Relaxed structures from a DFT study of La on Ru's site in a stack of amorphous HfO2 between Ru(0001) electrodes

They can include metastable forms and reference structures, such as a clean host or a free molecule. Learned potentials proposed many of the starting structures, and made any amorphous part.

A periodic cell (Hf43LaO86Ru74), relaxed in r2SCAN:
204
Lattice="9.7515 0 0 0.3751 9.7442 0 0.8912 0.2495 27.3937" pbc="T T T"
Ru 7.387 2.541 -0.001
Ru 5.586 4.42 0.002
Ru 8.131 5.053 0.044
Ru 0.222 3.085 0.067
Ru 3.263 7.914 1.949
Ru 1.014 0.116 1.995
Ru 3.63 0.769 2.003
Ru 6.247 1.415 1.997
Ru 4.378 3.364 1.998
Ru 2.51 5.338 1.963
Ru 5.119 5.991 1.972
Ru 7.752 6.618 2.015
Ru 0.637 7.262 1.973
Ru 5.892 8.575 1.967
Ru 8.5 9.214 2.027
Ru 8.876 2.056 2.072
Ru 1.75 2.713 2.088
Ru 7.01 4.01 2.109
Ru 9.635 4.677 2.075
Ru 2.864 3.858 4.149
Ru 5.474 4.488 4.137
Ru 1.008 5.797 4.144
Ru 3.61 6.435 4.112
Ru 6.239 7.087 4.136
Ru 8.898 7.727 4.145
Ru 4.369 9.024 4.125
Ru 9.245 0.55 4.177
Ru 2.119 1.212 4.17
Ru 4.747 1.857 4.157
Ru 7.359 2.493 4.169
Ru 9.987 3.177 4.17
Ru 8.125 5.135 4.163
Ru 1.747 8.378 4.175
Ru 7.002 9.668 4.164
Ru 5.106 6.019 6.241
Ru 7.729 6.667 6.238
Ru 0.982 0.152 6.326
Ru 3.599 0.818 6.311
Ru 6.213 1.457 6.328
Ru 8.85 2.102 6.298
Ru 1.721 2.805 6.284
Ru 4.342 3.403 6.262
Ru 6.962 4.048 6.27
Ru 9.601 4.725 6.289
Ru 2.486 5.414 6.267
Ru 3.219 7.966 6.278
Ru 5.842 8.624 6.272
Ru 8.487 9.244 6.339
Ru 0.622 7.336 6.361
Ru 7.32 2.565 8.344
Ru 9.875 3.207 8.326
Ru 2.943 3.925 8.309
Ru 5.464 4.551 8.321
Ru 8.019 5.169 8.273
Ru 6.164 7.078 8.297
Ru 9.083 0.651 8.371
Ru 2.159 1.446 8.379
Ru 4.714 1.943 8.376
Ru 1.003 5.727 8.421
Ru 3.629 6.47 8.361
Ru 8.73 7.662 8.361
Ru 4.409 9.106 8.361
Ru 6.947 9.708 8.435
La 1.706 8.789 9.429
O 7.929 6.795 10.331
O 9.123 3.193 10.352
O 1.968 1.506 10.495
O 1.488 4.897 10.487
O 7.019 9.721 10.58
O 9.729 9.681 10.936
Hf 9.177 5.194 10.972
O 4.02 5.189 11.12
Hf 5.934 5.888 11.076
Hf 2.533 6.519 11.164
Hf 5.087 9.593 11.151
Hf 3.074 3.221 11.261
Hf 9.95 1.799 11.43
O 4.474 1.808 11.643
O 7.271 4.592 11.649
Hf 8.282 8.432 11.587
O 3.187 8.57 11.627
O 10.238 7.012 11.654
O 6.024 7.797 11.833
O 1.431 3.07 12.389
O 9.386 4.709 12.983
O 3.699 3.729 13.171
O 5.587 5.72 13.221
O 2.498 6.635 13.223
O 8.197 6.896 13.179
O 9.376 1.59 13.418
O 7.773 9.3 13.413
O 5.04 9.658 13.375
O 2.442 1.207 13.845
Hf 4.677 2.062 13.821
O 6.501 2.787 13.781
Hf 7.433 4.529 13.775
Hf 10.218 6.413 13.798
Hf 3.027 8.929 13.77
Hf 6.363 7.693 13.943
Hf 1.13 2.659 14.43
Hf 3.842 5.509 14.417
O 0.91 8.488 14.362
O 1.67 4.752 14.666
O 4.44 7.58 14.663
Hf 8.514 0.447 14.859
O 6.966 5.969 15.221
O 8.772 3.728 15.311
O 4.571 4.025 15.471
O 4.507 1.359 15.767
O 9.723 6.425 15.826
O 2.875 9.206 15.841
O 6.608 8.483 15.881
O 10.069 1.324 16
O 7.429 1.396 16.23
O 2.73 6.547 16.233
O 2.118 2.912 16.331
Hf 1.281 8.162 16.53
O 9.011 8.769 16.467
Hf 4.806 9.2 16.525
Hf 1.481 4.918 16.719
Hf 7.804 6.928 16.752
Hf 4.185 2.946 17.067
Hf 8.073 3.248 17.105
O 5.393 6.381 17.677
O 6.079 3.408 17.803
Hf 1.099 1.76 17.919
O 10.034 3.761 17.948
O 3.218 4.584 17.923
O 7.982 5.24 17.91
O 5.607 0.502 18.023
Hf 7.954 9.871 17.954
O 1.108 6.513 18.099
O 3.948 8.602 18.187
O 1.167 9.451 18.187
O 3.111 1.624 18.34
Hf 3.412 6.653 18.411
O 8.6 1.819 18.496
O 7.621 7.961 18.516
Hf 6.106 5.103 18.998
Hf 4.44 0.69 19.704
Hf 9.643 5.425 19.709
O 4.399 5.972 20.084
O 2.499 7.483 20.07
O 8.686 9.663 20.082
Hf 1.096 8.908 20.23
O 0.74 1.494 20.336
O 1.614 4.762 20.293
O 7.396 6.056 20.26
O 8.544 3.84 20.365
O 5.632 8.667 20.405
O 9.584 7.336 20.471
O 6.219 1.382 20.689
O 5.698 3.99 20.672
Hf 7.541 8.022 20.731
Hf 8.372 1.924 20.827
O 3.29 9.663 20.816
O 3.665 2.424 20.882
Hf 3.28 4.513 21.283
Hf 4.085 7.721 21.393
Hf 2.049 1.417 22.034
Hf 7.029 5.001 22.026
Hf 5.363 2.404 22.249
O 5.955 6.851 22.205
O 1.279 9.275 22.22
O 2.999 6.196 22.428
O 7.338 3.001 22.496
O 8.88 5.623 22.496
O 2.044 3.428 22.662
O 7.762 8.609 22.737
O 8.952 1.304 22.753
O 4.823 4.251 22.916
O 3.988 1.163 23.012
O 4.084 8.342 23.352
Hf 9.469 9.139 23.587
O 10.36 7.393 23.984
O 1.71 1.307 24.13
O 6.953 5.377 24.136
Hf 6.184 7.512 24.148
Hf 2.627 6.911 24.271
Hf 7.999 2.248 24.403
Hf 9.124 5.818 24.444
O 5.984 2.404 24.489
O 9.362 3.696 24.459
Hf 3.494 0.241 24.734
Hf 1.634 3.281 24.651
Hf 5.322 4.339 24.951
O 1.535 5.374 25.046
O 4.576 6.361 25.026
O 8.491 0.451 25.207
O 7.947 7.453 25.185
O 5.667 9.173 25.22
O 3.506 3.62 25.287
O 2.516 8.633 25.318
Ru 5.694 2.107 27.308
Ru 1.829 5.901 27.276
Ru 4.548 6.584 27.25
Ru 7.243 7.257 27.277
Ru 2.641 8.604 27.339
Ru 5.338 9.249 27.287
Ru 7.981 9.931 27.299
Ru 10.154 0.823 27.366
Ru 3.011 1.448 27.37
Ru 3.714 3.978 27.357
Ru 9.776 7.888 27.372

A periodic cell (Hf43LaO86Ru74), relaxed in r2SCAN:
204
Lattice="9.7515 0 0 0.3751 9.7442 0 0.8912 0.2495 27.3937" pbc="T T T"
Ru 9.826 3.036 0.007
Ru 5.43 4.373 0.015
Ru 0.837 0.068 1.937
Ru 2.349 5.291 1.91
Ru 0.475 7.217 1.902
Ru 3.089 7.864 1.895
Ru 3.461 0.714 1.96
Ru 6.084 1.364 1.976
Ru 8.708 2.007 2.018
Ru 1.586 2.67 2.017
Ru 4.209 3.308 1.976
Ru 9.466 4.629 2.009
Ru 4.953 5.949 1.954
Ru 7.598 6.562 1.979
Ru 5.728 8.521 1.952
Ru 8.343 9.163 1.97
Ru 6.855 3.965 2.088
Ru 9.078 0.5 4.113
Ru 1.945 1.154 4.104
Ru 4.584 1.807 4.116
Ru 7.192 2.438 4.128
Ru 9.808 3.127 4.109
Ru 2.698 3.809 4.094
Ru 5.311 4.44 4.1
Ru 7.962 5.094 4.128
Ru 0.842 5.745 4.073
Ru 3.442 6.385 4.07
Ru 6.077 7.035 4.106
Ru 8.722 7.675 4.093
Ru 1.583 8.326 4.111
Ru 4.201 8.968 4.082
Ru 6.84 9.617 4.123
Ru 3.438 0.729 6.237
Ru 1.533 2.736 6.176
Ru 4.188 3.358 6.193
Ru 6.79 3.993 6.24
Ru 9.445 4.672 6.221
Ru 2.314 5.365 6.212
Ru 4.938 5.965 6.206
Ru 7.556 6.626 6.223
Ru 3.059 7.907 6.232
Ru 5.675 8.581 6.245
Ru 0.787 0.075 6.261
Ru 6.055 1.401 6.294
Ru 8.68 2.061 6.253
Ru 10.194 7.283 6.262
Ru 8.318 9.201 6.307
Ru 1.979 1.335 8.227
Ru 2.7 3.835 8.213
Ru 7.873 5.117 8.234
Ru 8.952 0.643 8.324
Ru 4.503 1.87 8.337
Ru 7.138 2.522 8.294
Ru 9.748 3.198 8.29
Ru 5.324 4.51 8.288
Ru 0.81 5.772 8.286
Ru 3.421 6.392 8.323
Ru 5.97 7.022 8.281
Ru 4.267 9.019 8.345
Ru 8.571 7.611 8.354
Ru 6.818 9.686 8.429
La 1.508 8.693 9.363
O 2.913 2.351 9.72
O 9.306 3.337 10.313
O 8.045 6.84 10.367
O 7.125 9.795 10.623
Hf 9.364 5.28 10.977
Hf 6.119 5.942 11.094
O 9.845 9.81 11.067
O 1.692 4.865 11.206
O 4.212 5.232 11.177
Hf 2.698 6.577 11.162
Hf 5.193 9.655 11.207
Hf 3.171 3.402 11.402
Hf 9.501 1.93 11.648
Hf 8.396 8.457 11.612
O 7.439 4.627 11.655
O 10.359 7.148 11.656
O 3.315 8.644 11.657
O 4.529 1.835 11.771
O 6.165 7.845 11.872
O 1.525 2.426 12.126
O 9.527 4.639 13.008
O 8.323 6.873 13.176
O 5.677 5.743 13.258
O 2.636 6.718 13.275
O 3.529 3.646 13.402
O 7.944 9.323 13.447
O 5.19 9.655 13.429
O 9.314 1.822 13.633
O 6.552 2.857 13.73
Hf 7.53 4.581 13.827
Hf 10.343 6.418 13.805
Hf 3.144 8.893 13.812
Hf 4.769 2.041 13.875
O 2.597 1.165 13.982
Hf 6.489 7.731 13.978
Hf 1.359 2.635 14.403
O 1.03 8.508 14.409
Hf 3.942 5.573 14.518
O 1.731 4.798 14.7
O 4.583 7.614 14.743
Hf 8.604 0.466 14.968
O 7.06 6.083 15.242
O 8.711 3.88 15.414
O 4.739 4.101 15.531
O 4.629 1.384 15.829
O 9.831 6.475 15.839
O 6.761 8.569 15.905
O 3.002 9.2 15.898
O 10.215 1.377 15.991
O 2.846 6.554 16.249
O 7.533 1.441 16.29
O 2.243 2.965 16.335
Hf 1.394 8.185 16.561
O 9.143 8.814 16.555
Hf 4.927 9.214 16.571
Hf 1.556 4.951 16.748
Hf 7.929 6.976 16.787
Hf 4.289 2.997 17.099
Hf 8.152 3.305 17.189
O 5.472 6.432 17.677
Hf 1.203 1.795 17.936
O 6.172 3.448 17.865
O 10.132 3.792 17.972
O 3.31 4.621 17.966
O 8.077 5.305 17.955
Hf 8.04 9.899 18.021
O 5.705 0.543 18.059
O 1.216 6.56 18.115
O 1.302 9.49 18.217
O 4.073 8.642 18.251
O 3.207 1.672 18.366
Hf 3.494 6.694 18.443
O 8.734 1.821 18.522
O 7.7 7.992 18.558
Hf 6.19 5.17 19.009
Hf 4.53 0.721 19.721
Hf 9.723 5.454 19.788
O 4.501 6.042 20.101
O 2.575 7.511 20.102
O 8.773 9.691 20.122
Hf 1.186 8.946 20.247
O 8.579 3.861 20.315
O 1.706 4.788 20.312
O 7.456 6.108 20.295
O 0.83 1.538 20.362
O 9.668 7.378 20.504
O 5.738 8.724 20.465
O 6.32 1.426 20.703
O 5.739 4.037 20.669
Hf 8.453 1.957 20.842
Hf 7.635 8.055 20.806
O 3.378 9.694 20.817
O 3.766 2.443 20.899
Hf 3.398 4.542 21.279
Hf 4.169 7.765 21.414
Hf 2.154 1.469 22.022
Hf 7.06 5.032 22.031
O 6.043 6.917 22.242
O 1.397 9.327 22.231
Hf 5.456 2.42 22.274
O 8.95 5.585 22.426
O 3.107 6.208 22.43
O 7.43 3.043 22.497
O 2.15 3.469 22.659
O 8.981 1.291 22.762
O 7.898 8.612 22.829
O 4.937 4.287 22.906
O 4.075 1.182 23.039
O 4.128 8.359 23.372
Hf 9.658 9.171 23.631
O 10.429 7.338 23.819
O 1.769 1.343 24.098
O 7.043 5.438 24.136
Hf 6.306 7.568 24.18
Hf 2.694 6.905 24.267
Hf 8.09 2.263 24.415
O 9.435 3.714 24.411
Hf 9.204 5.824 24.38
O 6.07 2.433 24.471
Hf 1.706 3.302 24.646
Hf 3.497 0.228 24.719
Hf 5.406 4.378 24.948
O 1.54 5.398 25.035
O 4.642 6.387 25.007
O 3.562 3.726 25.219
O 2.412 8.668 25.218
O 5.716 9.217 25.219
O 8.754 0.51 25.273
O 8.074 7.474 25.265
Ru 1.683 5.857 27.218
Ru 4.413 6.564 27.208
Ru 9.947 0.774 27.261
Ru 2.861 1.41 27.32
Ru 5.522 2.062 27.286
Ru 3.59 3.938 27.301
Ru 7.076 7.205 27.28
Ru 9.582 7.825 27.303
Ru 2.487 8.574 27.262
Ru 5.19 9.203 27.262
Ru 7.795 9.872 27.306
Ru 8.111 2.752 27.371
Ru 8.858 5.241 27.386
